Relaxed structures: In0.75Ga0.25As/AlAs0.625Sb0.375 on AlAs0.25Sb0.75(001)

Each layer is strained to the substrate's lattice, and an alloy is one quasirandom cell.

Bulk AlAs0.625Sb0.375, strained in its (001) plane (AlAs0.625Sb0.375), relaxed in r2SCAN+rVV10:
{"group": "Pm", "cell": {"a": 8.542, "b": 8.542, "c": 11.309, "beta": 90.0}, "sites": [["Al", "1a", 0.002, 0, 0.5566], ["Al", "1a", 0.0125, 0, 0.0731], ["Al", "1a", 0.4861, 0, 0.0687], ["Al", "1a", 0.4997, 0, 0.5428], ["Al", "1b", 0.0009, 0.5, 0.0828], ["Al", "1b", 0.0135, 0.5, 0.5654], ["Al", "1b", 0.4843, 0.5, 0.5521], ["Al", "1b", 0.4991, 0.5, 0.0778], ["Al", "2c", 0.2374, 0.2358, 0.8149], ["Al", "2c", 0.2479, 0.2486, 0.3143], ["Al", "2c", 0.7514, 0.2366, 0.3061], ["Al", "2c", 0.7643, 0.2493, 0.8046], ["As", "1a", 0.2451, 0, 0.9435], ["As", "1a", 0.2467, 0, 0.4319], ["As", "1a", 0.7543, 0, 0.4326], ["As", "1b", 0.2447, 0.5, 0.4307], ["As", "2c", 0.0035, 0.2457, 0.1935], ["As", "2c", 0.0055, 0.246, 0.681], ["As", "2c", 0.4959, 0.2458, 0.1929], ["Sb", "1a", 0.7533, 0, 0.943], ["Sb", "1b", 0.246, 0.5, 0.9419], ["Sb", "1b", 0.7529, 0.5, 0.4328], ["Sb", "1b", 0.7542, 0.5, 0.9426], ["Sb", "2c", 0.4964, 0.2457, 0.6835]]}

A superlattice of the two layers (24 Al, 41 As, 5 Ga, 19 In and 7 Sb atoms), relaxed in r2SCAN:
96
Lattice="8.5419 0 0 0 8.5419 0 0 0 34.7021" pbc="T T T"
In 0.006 0.006 0.651
In 4.268 0.082 0.667
Ga 4.268 4.2 0.688
In 0.005 4.264 0.673
As 2.245 4.263 2.127
As 6.3 4.254 2.109
As 6.401 0.009 2.182
As 2.144 8.54 2.2
In 2.184 2.148 3.705
In 6.359 2.149 3.699
In 2.207 6.386 3.723
In 6.342 6.387 3.678
As 8.54 2.145 5.147
As 8.523 6.398 5.151
As 4.275 2.132 5.323
As 4.3 6.407 5.362
Ga 4.287 0.021 6.696
In 8.514 0.013 6.676
Ga 4.288 4.249 6.683
In 8.515 4.261 6.672
As 2.231 4.273 8.047
As 6.302 4.18 8.138
As 2.238 8.54 8.076
As 6.291 0.097 8.168
In 2.186 2.152 9.593
Ga 6.334 2.159 9.594
In 2.201 6.389 9.599
In 6.344 6.394 9.6
As 8.434 2.135 10.945
As 0.001 6.412 11.04
As 4.361 2.227 11.121
As 4.274 6.312 11.213
In 8.517 0.027 12.544
In 8.52 4.247 12.531
In 4.292 0.019 12.603
Ga 4.294 4.252 12.584
As 2.224 4.247 13.971
As 6.318 4.269 14.019
As 2.121 0.015 14.079
As 6.419 8.539 14.129
In 2.163 2.163 15.589
In 6.381 2.164 15.605
In 2.148 6.372 15.563
In 6.397 6.372 15.615
As 0.006 2.162 17.111
As 0.015 6.375 17.14
As 4.267 2.146 17.187
As 4.259 6.39 17.167
Al 0.006 0.017 18.39
Al 0.007 4.248 18.459
Al 4.268 4.274 18.499
Al 4.268 8.533 18.453
As 2.113 0.01 19.744
As 6.432 0.007 19.734
As 2.118 4.255 19.815
As 6.427 4.257 19.805
Al 2.124 2.103 21.132
Al 6.421 2.103 21.124
Al 2.042 6.431 21.079
Al 6.503 6.431 21.074
As 0 2.096 22.471
As 4.274 2.078 22.463
As 0 6.45 22.488
Sb 4.274 6.436 22.531
Al 0.001 4.264 23.734
Al 0.001 0.017 23.899
Al 4.274 4.124 23.853
Al 4.274 0.121 24.009
As 2.1 0.049 25.311
As 6.446 0.049 25.312
Sb 2.096 4.236 25.341
Sb 6.449 4.236 25.343
Al 2.129 6.534 26.714
Al 6.416 6.534 26.714
Al 2.012 2.02 26.833
Al 6.533 2.02 26.834
As 0.002 2.074 28.295
Sb 4.273 2.09 28.268
Sb 0.002 6.449 28.29
Sb 4.273 6.454 28.277
Al 0.001 4.148 29.682
Al 0.001 0.107 29.805
Al 4.273 4.262 29.785
Al 4.273 0.011 29.887
As 2.098 4.235 31.072
As 6.447 4.234 31.075
As 2.116 0.039 31.176
As 6.429 0.039 31.179
Al 2.022 6.379 32.395
Al 6.522 6.379 32.398
Al 2.142 2.17 32.512
Al 6.403 2.17 32.517
As 0.005 2.148 33.804
Sb 4.271 6.309 33.815
As 0.003 6.394 33.803
As 4.269 2.246 33.856
